Relaxed structures from a DFT study of these cases:
- a 2-atom Pd cluster on monolayer WSe2
- a single Pd adatom on monolayer WSe2
- a 3-atom Pd cluster on monolayer WSe2
- a 4-atom Pd cluster on monolayer WSe2
- a 5-atom Pd cluster on monolayer WSe2
- a 6-atom Pd cluster on monolayer WSe2

They can include metastable forms and reference structures, such as a clean host or a free molecule. Learned potentials proposed many of the starting structures, and made any amorphous part.

A slab (Pd3Se32W16, net moment 2 μB), relaxed in rev-vdW-DF2:
51
Lattice="13.2181 0 0 6.609 11.4472 0 0 0 21.8338" pbc="T T F"
Se 11.569 0.948 1.968
Se 1.652 0.959 1.982
Se 4.948 0.959 1.977
Se 8.262 0.954 1.965
Se 3.301 3.813 1.982
Se 6.601 3.823 1.982
Se 9.907 3.846 2.03
Se 13.219 3.813 1.987
Se 4.968 6.673 1.988
Se 11.535 6.667 2.028
Se 14.879 6.679 1.964
Se 6.619 9.533 1.989
Se 9.903 9.544 1.979
Se 13.218 9.539 1.964
Se 16.531 9.535 1.976
Se 8.288 6.662 2.054
W 6.61 0 3.646
W 3.301 0.002 3.664
W 9.916 -0.001 3.653
W 13.217 0.002 3.661
W 8.236 2.846 3.658
W 11.566 2.84 3.66
W 1.657 2.86 3.671
W 4.953 2.864 3.665
W 6.598 5.71 3.687
W 13.241 5.733 3.653
W 16.52 5.724 3.66
W 4.96 8.584 3.666
W 8.269 8.603 3.687
W 11.565 8.617 3.655
W 14.872 8.583 3.651
W 9.92 5.719 3.763
Se 8.253 0.934 5.336
Se 11.567 0.938 5.346
Se 1.651 0.953 5.348
Se 4.96 0.952 5.337
Se 3.304 3.818 5.349
Se 13.197 3.83 5.343
Se 14.883 6.683 5.344
Se 16.519 9.54 5.335
Se 13.229 9.555 5.333
Se 9.906 3.678 5.383
Se 6.602 3.801 5.358
Se 4.939 6.679 5.352
Se 8.18 6.726 5.411
Se 11.681 6.745 5.376
Se 6.6 9.554 5.352
Se 9.925 9.552 5.359
Pd 9.969 5.696 6.819
Pd 12.273 4.559 7.527
Pd 10.832 5.668 9.282

A slab (Pd4Se32W16), relaxed in r2SCAN+rVV10:
52
Lattice="13.1976 0 0 6.5988 11.4295 0 0 0 21.8" pbc="T T F"
Se 1.629 0.969 1.988
Se 4.962 0.972 1.98
Se 8.256 0.957 1.999
Se 11.545 0.955 2.004
Se 3.294 3.814 1.99
Se 6.607 3.818 1.993
Se 9.899 3.805 2.004
Se 13.197 3.81 2.004
Se 11.553 6.641 1.988
Se 4.954 6.669 1.998
Se 8.247 6.67 2.027
Se 14.848 6.66 1.991
Se 6.601 9.523 2.027
Se 9.885 9.517 2.033
Se 13.221 9.526 1.98
Se 16.507 9.528 1.992
W 3.299 0.056 3.631
W 4.95 2.872 3.647
W 11.596 8.544 3.631
W 14.86 8.565 3.648
W 6.603 0.002 3.65
W 9.896 0 3.667
W 13.191 0.013 3.673
W 8.248 2.855 3.667
W 11.547 2.857 3.669
W 14.846 2.859 3.666
W 3.3 5.715 3.658
W 6.591 5.705 3.671
W 9.906 5.703 3.672
W 13.198 5.713 3.667
W 8.222 8.557 3.7
W 18.135 8.57 3.668
Se 8.241 0.948 5.331
Se 4.941 0.971 5.332
Se 11.538 0.96 5.335
Se 3.301 3.814 5.322
Se 6.591 3.8 5.329
Se 9.9 3.798 5.334
Se 13.201 3.811 5.332
Se 4.943 6.665 5.33
Se 14.853 6.667 5.323
Se 13.21 9.508 5.332
Se 16.486 9.523 5.329
Se 9.955 9.557 5.252
Se 1.643 0.954 5.351
Se 8.247 6.591 5.369
Se 11.544 6.661 5.351
Se 6.531 9.56 5.369
Pd 8.359 8.637 6.838
Pd 11.108 8.553 7.147
Pd 9.665 11.058 7.146
Pd 12.389 10.96 7.197

A slab (Pd4Se32W16), relaxed in r2SCAN+rVV10:
52
Lattice="13.1976 0 0 6.5988 11.4295 0 0 0 21.8" pbc="T T F"
Se 4.945 0.948 2.008
Se 8.247 0.949 2.003
Se 1.659 0.957 1.995
Se 11.542 0.958 1.992
Se 3.301 3.809 2.02
Se 6.599 3.78 1.986
Se 9.903 3.802 1.989
Se 13.199 3.813 1.999
Se 4.939 6.661 2.024
Se 8.276 6.67 1.982
Se 11.56 6.67 1.993
Se 14.846 6.668 2.022
Se 6.614 9.547 1.984
Se 9.903 9.53 2.005
Se 13.194 9.526 2.006
Se 16.472 9.542 1.989
W 6.648 5.684 3.625
W 9.914 5.706 3.649
W 18.144 8.628 3.627
W 6.597 -0.001 3.67
W 9.895 0.003 3.667
W 13.198 0.017 3.651
W 4.954 2.847 3.676
W 1.645 2.85 3.666
W 8.249 2.854 3.661
W 11.548 2.857 3.66
W 13.189 5.714 3.67
W 16.47 5.699 3.687
W 8.252 8.573 3.656
W 11.544 8.572 3.669
W 14.84 8.582 3.676
W 9.896 11.427 3.674
Se 5.003 6.695 5.237
Se 4.952 0.942 5.338
Se 1.642 0.95 5.332
Se 8.25 0.957 5.331
Se 11.548 0.957 5.325
Se 6.601 3.801 5.349
Se 9.9 3.807 5.322
Se 13.196 3.806 5.329
Se 8.263 6.641 5.332
Se 11.539 6.665 5.331
Se 6.584 9.549 5.335
Se 9.892 9.518 5.339
Se 13.187 9.531 5.337
Se 3.295 3.75 5.366
Se 14.794 6.696 5.367
Se 16.488 9.529 5.352
Pd 3.459 5.813 6.867
Pd 6.23 5.745 7.115
Pd 4.798 8.249 7.101
Pd 7.543 8.158 7.172

A slab (Pd4Se32W16), relaxed in r2SCAN+rVV10:
52
Lattice="13.1976 0 0 6.5988 11.4295 0 0 0 21.8" pbc="T T F"
Se 1.65 0.958 1.966
Se 11.549 0.96 1.965
Se 3.317 3.801 2.021
Se 9.883 3.801 2.021
Se 13.197 3.81 1.984
Se 4.942 6.663 1.968
Se 8.256 6.665 1.966
Se 11.547 6.666 1.984
Se 14.848 6.668 1.984
Se 6.599 9.524 1.962
Se 9.903 9.522 1.966
Se 13.199 9.544 2.02
Se 16.489 9.52 1.967
Se 4.963 0.96 2.073
Se 8.237 0.961 2.074
Se 6.6 3.795 2.074
W 13.196 0.002 3.627
W 13.196 5.714 3.649
W 6.6 5.767 3.647
W 8.249 8.57 3.628
W 18.142 8.569 3.629
W 9.853 11.403 3.647
W 16.543 11.404 3.647
W 4.917 2.875 3.724
W 8.28 2.876 3.724
W 11.556 2.853 3.654
W 14.838 2.853 3.652
W 9.898 5.724 3.654
W 16.494 5.722 3.655
W 11.54 8.566 3.652
W 14.852 8.566 3.656
W 13.197 11.393 3.724
Se 1.623 0.947 5.311
Se 11.575 0.946 5.313
Se 13.199 3.811 5.316
Se 4.943 6.693 5.313
Se 8.256 6.693 5.314
Se 11.55 6.668 5.316
Se 14.846 6.667 5.316
Se 6.598 9.525 5.289
Se 9.881 9.504 5.311
Se 16.517 9.506 5.313
Se 4.847 0.893 5.358
Se 8.352 0.893 5.359
Se 3.195 3.87 5.383
Se 6.599 3.929 5.36
Se 10.004 3.871 5.383
Se 13.197 9.405 5.382
Pd 6.598 0.017 6.815
Pd 4.96 2.849 6.812
Pd 8.238 2.85 6.812
Pd 6.599 1.908 8.593

A slab (Pd4Se32W16), relaxed in r2SCAN+rVV10:
52
Lattice="13.1976 0 0 6.5988 11.4295 0 0 0 21.8" pbc="T T F"
Se 8.24 0.936 1.977
Se 11.556 0.936 1.976
Se 1.657 0.957 1.989
Se 4.943 0.955 1.989
Se 3.3 3.805 2.004
Se 6.579 3.817 1.99
Se 9.899 3.835 2.046
Se 13.221 3.818 1.99
Se 4.949 6.664 1.999
Se 8.257 6.662 2.039
Se 11.541 6.662 2.039
Se 14.847 6.664 1.999
Se 6.6 9.517 1.986
Se 9.899 9.523 1.995
Se 13.195 9.516 1.987
Se 16.496 9.515 1.99
W 8.204 2.827 3.638
W 11.593 2.829 3.637
W 6.608 11.423 3.644
W 13.188 11.423 3.644
W 16.496 11.423 3.644
W 3.298 -0.001 3.657
W 1.649 2.856 3.667
W 4.949 2.855 3.666
W 3.298 5.713 3.663
W 6.58 5.707 3.674
W 9.898 5.744 3.723
W 13.215 5.708 3.676
W 8.242 8.589 3.666
W 11.553 8.589 3.667
W 14.847 8.57 3.659
W 18.144 8.571 3.658
Se 1.65 0.948 5.323
Se 4.949 0.947 5.321
Se 8.241 0.945 5.33
Se 11.557 0.946 5.328
Se 9.9 3.736 5.28
Se 3.301 3.808 5.33
Se 4.933 6.673 5.33
Se 14.864 6.672 5.332
Se 6.589 9.54 5.323
Se 9.898 9.531 5.329
Se 13.207 9.539 5.324
Se 16.497 9.53 5.319
Se 6.602 3.81 5.353
Se 13.194 3.81 5.354
Se 8.164 6.727 5.372
Se 11.633 6.726 5.374
Pd 9.895 5.69 6.792
Pd 9.903 1.117 7.218
Pd 8.458 3.4 7.217
Pd 11.335 3.407 7.223

A slab (Pd4Se32W16), relaxed in r2SCAN+rVV10:
52
Lattice="13.1976 0 0 6.5988 11.4295 0 0 0 21.8" pbc="T T F"
Se 1.632 0.966 1.989
Se 4.959 0.967 1.975
Se 8.257 0.957 1.99
Se 11.552 0.954 1.998
Se 3.292 3.816 1.987
Se 6.606 3.817 1.984
Se 9.901 3.812 1.999
Se 13.202 3.812 2
Se 11.55 6.645 1.989
Se 4.951 6.668 1.994
Se 8.25 6.678 2.04
Se 14.849 6.658 1.987
Se 6.608 9.52 2.04
Se 9.876 9.512 2.049
Se 13.215 9.526 1.975
Se 16.508 9.527 1.984
W 6.604 0.003 3.644
W 3.302 0.055 3.638
W 4.95 2.869 3.64
W 11.597 8.546 3.638
W 14.858 8.567 3.64
W 9.898 0.001 3.659
W 13.194 0.019 3.677
W 1.65 2.858 3.665
W 8.249 2.857 3.659
W 11.55 2.858 3.663
W 3.3 5.715 3.657
W 6.587 5.702 3.667
W 9.913 5.703 3.678
W 13.198 5.715 3.665
W 8.221 8.556 3.727
W 18.129 8.568 3.667
Se 8.244 0.95 5.321
Se 4.95 0.967 5.33
Se 11.534 0.965 5.333
Se 3.304 3.812 5.321
Se 6.59 3.793 5.324
Se 9.902 3.792 5.332
Se 13.201 3.812 5.33
Se 4.942 6.663 5.33
Se 14.851 6.67 5.32
Se 13.211 9.518 5.33
Se 16.478 9.525 5.324
Se 9.965 9.563 5.279
Se 1.65 0.952 5.356
Se 8.239 6.559 5.377
Se 11.548 6.668 5.356
Se 6.5 9.571 5.377
Pd 8.278 8.589 6.778
Pd 10.983 8.492 7.216
Pd 12.252 10.885 7.208
Pd 9.545 10.982 7.215

A slab (Pd4Se32W16, net moment 2 μB), relaxed in r2SCAN+rVV10:
52
Lattice="13.1976 0 0 6.5988 11.4295 0 0 0 21.8" pbc="T T F"
Se 1.655 0.949 1.992
Se 8.243 0.949 1.992
Se 11.548 0.949 2.008
Se 4.949 0.953 2.002
Se 3.304 3.812 1.998
Se 6.593 3.812 1.998
Se 9.896 3.811 2.008
Se 13.2 3.811 2.008
Se 4.949 6.667 2.007
Se 8.244 6.671 1.998
Se 11.548 6.673 1.992
Se 14.852 6.671 1.998
Se 6.599 9.519 1.998
Se 9.897 9.524 2.002
Se 13.198 9.524 2.002
Se 16.496 9.519 1.998
W 3.299 0 3.665
W 6.599 0 3.665
W 1.663 2.85 3.659
W 8.235 2.85 3.659
W 4.949 2.86 3.667
W 11.548 2.857 3.671
W 6.602 5.713 3.668
W 9.898 5.731 3.659
W 13.198 5.731 3.659
W 16.494 5.713 3.668
W 8.246 8.571 3.667
W 11.548 8.572 3.665
W 14.85 8.571 3.667
W 18.147 8.575 3.668
W 6.612 11.421 3.659
W 16.484 11.421 3.659
Se 11.548 0.932 5.315
Se 1.651 0.952 5.334
Se 4.949 0.952 5.331
Se 8.247 0.952 5.334
Se 3.299 3.808 5.334
Se 6.599 3.808 5.334
Se 9.88 3.82 5.315
Se 13.216 3.82 5.315
Se 4.949 6.667 5.331
Se 8.25 6.668 5.334
Se 11.548 6.669 5.334
Se 14.845 6.668 5.334
Se 6.601 9.526 5.334
Se 9.899 9.525 5.331
Se 13.197 9.525 5.331
Se 16.495 9.526 5.334
Pd 11.548 1.341 7.685
Pd 10.234 3.617 7.685
Pd 12.862 3.617 7.685
Pd 11.548 2.859 9.738

A slab (Pd4Se32W16), relaxed in r2SCAN+rVV10:
52
Lattice="13.1976 0 0 6.5988 11.4295 0 0 0 21.8" pbc="T T F"
Se 4.947 0.949 2.005
Se 1.649 0.952 1.983
Se 8.25 0.95 2.006
Se 11.549 0.952 1.984
Se 3.295 3.81 2.005
Se 9.901 3.809 2.007
Se 13.197 3.809 1.978
Se 4.948 6.67 2.006
Se 8.249 6.67 2.006
Se 11.545 6.666 1.989
Se 14.85 6.666 1.989
Se 6.599 9.525 1.984
Se 9.897 9.524 1.978
Se 13.198 9.528 1.989
Se 16.498 9.525 1.978
Se 6.599 3.81 2.092
W 0 0 3.649
W 4.883 2.819 3.692
W 8.314 2.819 3.695
W 11.563 2.861 3.653
W 14.833 2.861 3.652
W 9.909 5.721 3.669
W 13.198 5.711 3.651
W 16.487 5.721 3.669
W 6.599 5.791 3.694
W 8.259 8.583 3.653
W 11.545 8.574 3.651
W 14.851 8.574 3.651
W 18.137 8.583 3.653
W 9.894 11.415 3.652
W 13.198 11.418 3.67
W 16.502 11.416 3.653
Se 6.597 3.809 5.226
Se 1.644 0.949 5.314
Se 11.553 0.949 5.315
Se 13.198 3.811 5.325
Se 11.565 6.677 5.322
Se 14.83 6.677 5.322
Se 6.599 9.531 5.315
Se 9.9 9.524 5.325
Se 13.197 9.505 5.322
Se 16.495 9.524 5.325
Se 4.934 0.871 5.367
Se 8.264 0.868 5.369
Se 3.221 3.837 5.367
Se 9.978 3.838 5.368
Se 4.884 6.722 5.369
Se 8.312 6.722 5.368
Pd 5.122 2.955 6.869
Pd 8.082 2.952 6.858
Pd 6.596 5.521 6.861
Pd 6.61 3.812 8.85

A slab (Pd4Se32W16), relaxed in PBEsol:
52
Lattice="13.0828 0 0 6.5414 11.33 0 0 0 21.6103" pbc="T T F"
Se 1.613 0.959 1.944
Se 4.918 0.961 1.929
Se 8.188 0.95 1.948
Se 3.262 3.783 1.947
Se 6.549 3.786 1.944
Se 11.449 6.583 1.944
Se 14.719 6.598 1.947
Se 13.103 9.443 1.929
Se 16.366 9.444 1.944
Se 11.452 0.946 1.959
Se 9.816 3.78 1.959
Se 13.089 3.78 1.963
Se 4.907 6.61 1.953
Se 8.178 6.621 2.004
Se 6.552 9.436 2.004
Se 9.785 9.426 2.015
W 6.546 0.003 3.608
W 9.812 0.001 3.626
W 13.082 0.02 3.647
W 3.272 0.062 3.601
W 1.637 2.831 3.635
W 4.907 2.844 3.607
W 8.178 2.833 3.626
W 11.451 2.834 3.632
W 3.271 5.666 3.627
W 6.527 5.653 3.636
W 9.829 5.654 3.647
W 13.082 5.668 3.635
W 11.502 8.468 3.601
W 14.729 8.493 3.607
W 17.971 8.491 3.636
W 8.146 8.48 3.704
Se 9.89 9.487 5.238
Se 1.64 0.938 5.338
Se 8.169 0.94 5.296
Se 4.907 0.958 5.306
Se 11.433 0.957 5.309
Se 3.277 3.778 5.297
Se 6.532 3.759 5.299
Se 9.816 3.757 5.309
Se 13.088 3.78 5.307
Se 4.899 6.605 5.309
Se 11.445 6.616 5.338
Se 14.722 6.614 5.297
Se 13.095 9.435 5.306
Se 16.333 9.442 5.3
Se 8.167 6.488 5.357
Se 6.432 9.494 5.357
Pd 8.21 8.517 6.725
Pd 10.906 8.414 7.158
Pd 12.149 10.792 7.164
Pd 9.468 10.903 7.157

A slab (Pd4Se32W16), relaxed in rev-vdW-DF2:
52
Lattice="13.2181 0 0 6.609 11.4472 0 0 0 21.8338" pbc="T T F"
Se 1.633 0.966 1.976
Se 4.965 0.969 1.96
Se 8.272 0.96 1.977
Se 11.572 0.955 1.988
Se 3.297 3.823 1.976
Se 6.616 3.824 1.973
Se 9.917 3.821 1.989
Se 13.223 3.818 1.99
Se 4.958 6.679 1.983
Se 8.263 6.688 2.034
Se 11.566 6.655 1.976
Se 14.873 6.668 1.976
Se 6.619 9.535 2.034
Se 9.89 9.525 2.044
Se 13.235 9.539 1.96
Se 16.534 9.541 1.973
W 6.613 0.002 3.645
W 3.307 0.058 3.643
W 4.958 2.873 3.644
W 11.617 8.558 3.643
W 14.88 8.581 3.644
W 9.914 0.001 3.663
W 13.217 0.02 3.686
W 1.654 2.861 3.67
W 8.262 2.862 3.664
W 11.569 2.864 3.668
W 3.305 5.724 3.665
W 6.595 5.71 3.673
W 9.931 5.712 3.687
W 13.218 5.726 3.669
W 8.233 8.569 3.741
W 18.156 8.579 3.675
Se 8.255 0.95 5.34
Se 3.309 3.815 5.342
Se 6.599 3.797 5.346
Se 14.872 6.682 5.342
Se 13.229 9.537 5.35
Se 16.5 9.54 5.346
Se 9.987 9.582 5.3
Se 1.657 0.951 5.38
Se 4.96 0.964 5.35
Se 11.551 0.968 5.355
Se 9.918 3.795 5.356
Se 13.223 3.819 5.351
Se 8.25 6.564 5.399
Se 4.95 6.673 5.354
Se 11.567 6.683 5.38
Se 6.505 9.587 5.399
Pd 8.288 8.6 6.822
Pd 11.01 8.497 7.268
Pd 12.278 10.905 7.267
Pd 9.558 11.011 7.268

A slab (Pd4Se32W16, net moment 2 μB), relaxed in PBEsol:
52
Lattice="13.0828 0 0 6.5414 11.33 0 0 0 21.6103" pbc="T T F"
Se 1.64 0.942 1.951
Se 4.906 0.945 1.96
Se 8.172 0.942 1.951
Se 11.447 0.943 1.973
Se 3.275 3.779 1.957
Se 6.537 3.779 1.957
Se 9.811 3.777 1.973
Se 13.084 3.777 1.973
Se 4.906 6.609 1.965
Se 8.173 6.612 1.957
Se 11.447 6.615 1.951
Se 14.722 6.612 1.957
Se 6.542 9.437 1.957
Se 9.811 9.441 1.96
Se 13.084 9.441 1.96
Se 16.353 9.437 1.957
W 3.27 0 3.631
W 6.542 0 3.631
W 1.65 2.824 3.629
W 4.906 2.835 3.633
W 8.162 2.824 3.629
W 11.447 2.833 3.646
W 6.544 5.663 3.635
W 9.812 5.682 3.629
W 13.082 5.682 3.629
W 16.351 5.663 3.635
W 8.175 8.496 3.633
W 11.447 8.497 3.631
W 14.72 8.496 3.633
W 17.989 8.501 3.635
W 6.556 11.322 3.629
W 16.339 11.322 3.629
Se 1.638 0.942 5.311
Se 4.906 0.943 5.304
Se 8.174 0.942 5.311
Se 11.447 0.92 5.296
Se 3.272 3.775 5.309
Se 6.54 3.775 5.309
Se 9.791 3.789 5.296
Se 13.104 3.789 5.296
Se 4.906 6.609 5.305
Se 8.178 6.611 5.309
Se 11.447 6.613 5.311
Se 14.717 6.611 5.309
Se 6.544 9.441 5.309
Se 9.813 9.442 5.304
Se 13.082 9.442 5.304
Se 16.351 9.441 5.309
Pd 11.447 1.323 7.639
Pd 10.14 3.588 7.639
Pd 12.755 3.588 7.639
Pd 11.447 2.833 9.687

A slab (Pd4Se32W16, net moment 2 μB), relaxed in rev-vdW-DF2:
52
Lattice="13.2181 0 0 6.609 11.4472 0 0 0 21.8338" pbc="T T F"
Se 1.659 0.95 1.98
Se 4.957 0.955 1.992
Se 8.255 0.95 1.98
Se 11.566 0.95 1.999
Se 3.311 3.817 1.987
Se 6.603 3.817 1.987
Se 9.91 3.817 1.999
Se 13.221 3.818 1.999
Se 4.957 6.677 1.996
Se 8.257 6.682 1.987
Se 11.566 6.685 1.98
Se 14.875 6.682 1.987
Se 6.611 9.533 1.987
Se 9.913 9.539 1.992
Se 13.219 9.539 1.992
Se 16.521 9.533 1.987
W 3.304 0 3.671
W 6.61 0 3.671
W 1.667 2.853 3.665
W 4.957 2.864 3.674
W 8.246 2.853 3.665
W 11.566 2.862 3.676
W 6.612 5.722 3.673
W 9.914 5.741 3.665
W 13.218 5.741 3.665
W 16.52 5.722 3.673
W 8.259 8.584 3.674
W 11.566 8.585 3.671
W 14.872 8.584 3.674
W 18.175 8.589 3.673
W 6.625 11.438 3.665
W 16.507 11.438 3.665
Se 11.566 0.933 5.336
Se 9.896 3.826 5.336
Se 13.236 3.826 5.336
Se 1.654 0.953 5.356
Se 4.957 0.952 5.353
Se 8.259 0.952 5.356
Se 3.304 3.814 5.356
Se 6.609 3.814 5.356
Se 4.957 6.677 5.353
Se 8.263 6.678 5.356
Se 11.566 6.68 5.356
Se 14.869 6.678 5.356
Se 6.611 9.54 5.356
Se 9.915 9.54 5.353
Se 13.216 9.54 5.353
Se 16.521 9.54 5.356
Pd 11.566 1.331 7.725
Pd 10.24 3.627 7.725
Pd 12.892 3.627 7.725
Pd 11.566 2.861 9.794

A slab (Pd5Se32W16), relaxed in r2SCAN+rVV10:
53
Lattice="13.1976 0 0 6.5988 11.4295 0 0 0 21.8" pbc="T T F"
Se 1.655 0.948 2.005
Se 4.941 0.95 2.011
Se 8.242 0.933 2.009
Se 11.569 0.931 1.995
Se 3.297 3.813 2.004
Se 6.557 3.837 1.964
Se 9.923 3.828 1.963
Se 13.221 3.816 1.986
Se 4.941 6.677 2.011
Se 8.233 6.684 1.992
Se 11.57 6.685 1.98
Se 14.853 6.67 2.01
Se 6.6 9.518 2.013
Se 9.895 9.523 2.008
Se 13.199 9.514 2.02
Se 16.502 9.512 2.022
W 11.578 2.846 3.629
W 8.225 2.908 3.59
W 9.906 5.745 3.622
W 3.295 0 3.673
W 1.65 2.858 3.668
W 4.944 2.864 3.666
W 3.299 5.713 3.674
W 6.593 5.714 3.664
W 13.195 5.713 3.664
W 4.951 8.568 3.687
W 8.246 8.568 3.677
W 11.545 8.56 3.671
W 14.85 8.562 3.686
W 6.609 11.422 3.672
W 13.169 11.415 3.67
W 16.527 11.42 3.662
Se 9.884 3.816 5.25
Se 1.652 0.956 5.339
Se 8.242 1.029 5.252
Se 3.297 3.812 5.336
Se 6.606 3.801 5.336
Se 13.192 3.807 5.328
Se 8.249 6.637 5.347
Se 14.846 6.649 5.34
Se 4.953 6.657 5.342
Se 11.539 6.654 5.327
Se 6.604 9.522 5.345
Se 9.899 9.521 5.336
Se 4.915 0.971 5.362
Se 11.573 0.966 5.362
Se 13.194 9.472 5.366
Se 16.495 9.51 5.372
Pd 6.809 0.033 6.921
Pd 9.65 0.128 7.009
Pd 8.014 2.479 7.237
Pd 10.73 2.694 7.219
Pd 9.151 4.971 7.22

A slab (Pd5Se32W16), relaxed in r2SCAN+rVV10:
53
Lattice="13.1976 0 0 6.5988 11.4295 0 0 0 21.8" pbc="T T F"
Se 4.944 0.931 1.995
Se 8.249 0.894 1.966
Se 11.552 0.932 1.996
Se 1.651 0.957 2.013
Se 3.276 3.822 2.002
Se 6.578 3.818 1.974
Se 9.921 3.818 1.977
Se 13.222 3.822 2.005
Se 4.925 6.682 2.005
Se 8.251 6.708 1.983
Se 11.572 6.681 2.007
Se 14.846 6.664 2.027
Se 6.589 9.531 2.003
Se 9.906 9.535 2.006
Se 13.198 9.512 2.017
Se 16.493 9.511 2.015
W 4.92 2.842 3.632
W 8.246 2.808 3.581
W 11.576 2.843 3.634
W 6.6 5.752 3.63
W 9.897 5.753 3.633
W 3.303 -0.001 3.675
W 14.849 2.866 3.682
W 3.298 5.712 3.688
W 13.197 5.713 3.692
W 8.249 8.597 3.664
W 11.548 8.572 3.683
W 14.845 8.567 3.687
W 18.143 8.572 3.682
W 13.197 11.422 3.669
W 16.494 11.419 3.669
W 19.792 11.427 3.673
Se 6.629 3.793 5.227
Se 9.868 3.792 5.227
Se 11.539 0.949 5.349
Se 1.649 0.953 5.336
Se 8.25 0.95 5.338
Se 8.247 6.706 5.343
Se 6.598 9.532 5.34
Se 9.9 9.53 5.343
Se 13.197 9.525 5.347
Se 16.497 9.524 5.346
Se 4.961 0.955 5.351
Se 3.313 3.805 5.356
Se 13.19 3.805 5.359
Se 4.959 6.663 5.357
Se 11.54 6.665 5.362
Se 14.849 6.667 5.355
Pd 9.705 5.4 7.049
Pd 5.491 2.914 7.114
Pd 11.081 2.95 7.087
Pd 8.281 2.971 7.076
Pd 6.834 5.374 7.065

A slab (Pd5Se32W16), relaxed in r2SCAN+rVV10:
53
Lattice="13.1976 0 0 6.5988 11.4295 0 0 0 21.8" pbc="T T F"
Se 1.649 0.946 1.977
Se 4.954 0.935 1.977
Se 8.249 0.969 2.037
Se 11.54 0.951 1.991
Se 3.284 3.825 2.013
Se 6.61 3.792 2.028
Se 9.886 3.796 2.027
Se 13.188 3.815 1.985
Se 4.922 6.672 2.018
Se 8.27 6.675 1.965
Se 11.562 6.668 1.985
Se 14.861 6.661 2.04
Se 6.606 9.531 1.969
Se 9.908 9.524 1.983
Se 13.207 9.524 2.001
Se 16.481 9.539 1.986
W 4.916 2.823 3.649
W 14.825 2.842 3.645
W 6.624 5.748 3.634
W 8.254 8.574 3.642
W 18.149 8.615 3.641
W 6.6 11.425 3.645
W 9.902 11.426 3.649
W 8.255 2.852 3.713
W 11.564 2.852 3.661
W 3.293 5.704 3.709
W 9.911 5.731 3.651
W 13.186 5.711 3.67
W 11.55 8.568 3.656
W 14.851 8.583 3.677
W 13.189 11.423 3.672
W 16.501 11.422 3.673
Se 1.643 0.935 5.311
Se 4.941 0.938 5.33
Se 11.558 0.948 5.324
Se 13.204 3.803 5.329
Se 6.487 3.87 5.297
Se 8.269 6.659 5.331
Se 11.542 6.676 5.331
Se 5.043 6.752 5.304
Se 6.612 9.53 5.317
Se 9.895 9.523 5.314
Se 13.185 9.521 5.335
Se 16.511 9.522 5.337
Se 8.246 0.876 5.382
Se 3.27 3.694 5.357
Se 9.978 3.858 5.361
Se 14.785 6.7 5.378
Pd 8.114 2.968 6.784
Pd 3.448 5.701 6.772
Pd 5.679 4.235 7.522
Pd 8.028 5.604 7.488
Pd 5.734 7.029 7.562

A slab (Pd5Se32W16), relaxed in r2SCAN+rVV10:
53
Lattice="13.1976 0 0 6.5988 11.4295 0 0 0 21.8" pbc="T T F"
Se 1.635 0.965 2.007
Se 4.947 0.981 1.974
Se 8.27 0.97 1.98
Se 11.557 0.955 2.009
Se 3.293 3.816 2.011
Se 6.598 3.817 2.001
Se 9.902 3.806 2
Se 13.203 3.802 2.011
Se 11.551 6.624 1.971
Se 14.853 6.646 1.995
Se 4.945 6.665 2.01
Se 8.241 6.671 2.029
Se 6.599 9.527 2.034
Se 9.87 9.519 2.018
Se 13.222 9.535 1.966
Se 16.522 9.534 1.979
W 3.309 0.037 3.642
W 6.603 0.033 3.621
W 11.576 8.535 3.601
W 14.875 8.565 3.624
W 9.897 -0.001 3.661
W 13.196 0.011 3.687
W 1.649 2.857 3.683
W 4.948 2.863 3.663
W 8.251 2.858 3.663
W 11.548 2.858 3.672
W 6.589 5.706 3.676
W 9.905 5.703 3.667
W 13.195 5.711 3.667
W 16.493 5.715 3.678
W 8.223 8.56 3.701
W 18.131 8.574 3.673
Se 8.241 0.949 5.319
Se 4.96 0.953 5.343
Se 11.534 0.961 5.337
Se 3.302 3.811 5.341
Se 6.597 3.799 5.334
Se 9.9 3.801 5.334
Se 13.195 3.814 5.34
Se 4.944 6.669 5.34
Se 11.54 6.679 5.34
Se 14.821 6.686 5.347
Se 9.973 9.524 5.267
Se 13.2 9.519 5.254
Se 16.477 9.526 5.327
Se 1.661 0.944 5.363
Se 8.247 6.594 5.37
Se 6.525 9.56 5.377
Pd 8.339 8.643 6.83
Pd 13.793 8.29 7.23
Pd 11.053 8.468 7.243
Pd 12.522 10.747 7.24
Pd 9.781 11.014 7.17

A slab (Pd5Se32W16, net moment 2 μB), relaxed in r2SCAN+rVV10:
53
Lattice="13.1976 0 0 6.5988 11.4295 0 0 0 21.8" pbc="T T F"
Se 1.664 0.96 2.016
Se 4.947 0.952 2.023
Se 8.233 0.951 1.999
Se 11.542 0.955 1.993
Se 3.298 3.808 2.023
Se 6.587 3.803 2.01
Se 9.884 3.816 1.974
Se 13.222 3.821 1.991
Se 4.94 6.655 1.999
Se 8.247 6.651 1.974
Se 11.557 6.672 2
Se 14.853 6.672 2.015
Se 6.598 9.519 1.993
Se 9.92 9.54 1.991
Se 13.205 9.527 2.015
Se 16.483 9.516 2.002
W 11.545 2.894 3.626
W 9.893 5.712 3.648
W 8.278 8.551 3.626
W 0.01 0.006 3.654
W 6.598 0 3.682
W 4.945 2.855 3.685
W 8.25 2.856 3.661
W 14.843 2.857 3.685
W 3.299 5.714 3.682
W 6.598 5.716 3.661
W 13.201 5.715 3.668
W 11.55 8.575 3.668
W 14.848 8.572 3.683
W 18.128 8.558 3.655
W 9.896 11.426 3.686
W 16.476 11.42 3.655
Se 4.949 0.95 5.35
Se 8.256 0.956 5.336
Se 11.531 0.991 5.253
Se 3.297 3.811 5.35
Se 6.608 3.815 5.33
Se 9.903 3.815 5.316
Se 13.183 3.812 5.331
Se 4.956 6.672 5.336
Se 8.256 6.669 5.316
Se 11.541 6.663 5.322
Se 14.844 6.667 5.344
Se 6.623 9.49 5.253
Se 9.893 9.51 5.331
Se 13.195 9.522 5.344
Se 1.636 0.945 5.379
Se 16.512 9.533 5.371
Pd 11.665 0.793 7.595
Pd 6.518 9.708 7.595
Pd 17.13 9.891 7.741
Pd 1.053 0.608 7.761
Pd 19.031 10.987 9.654
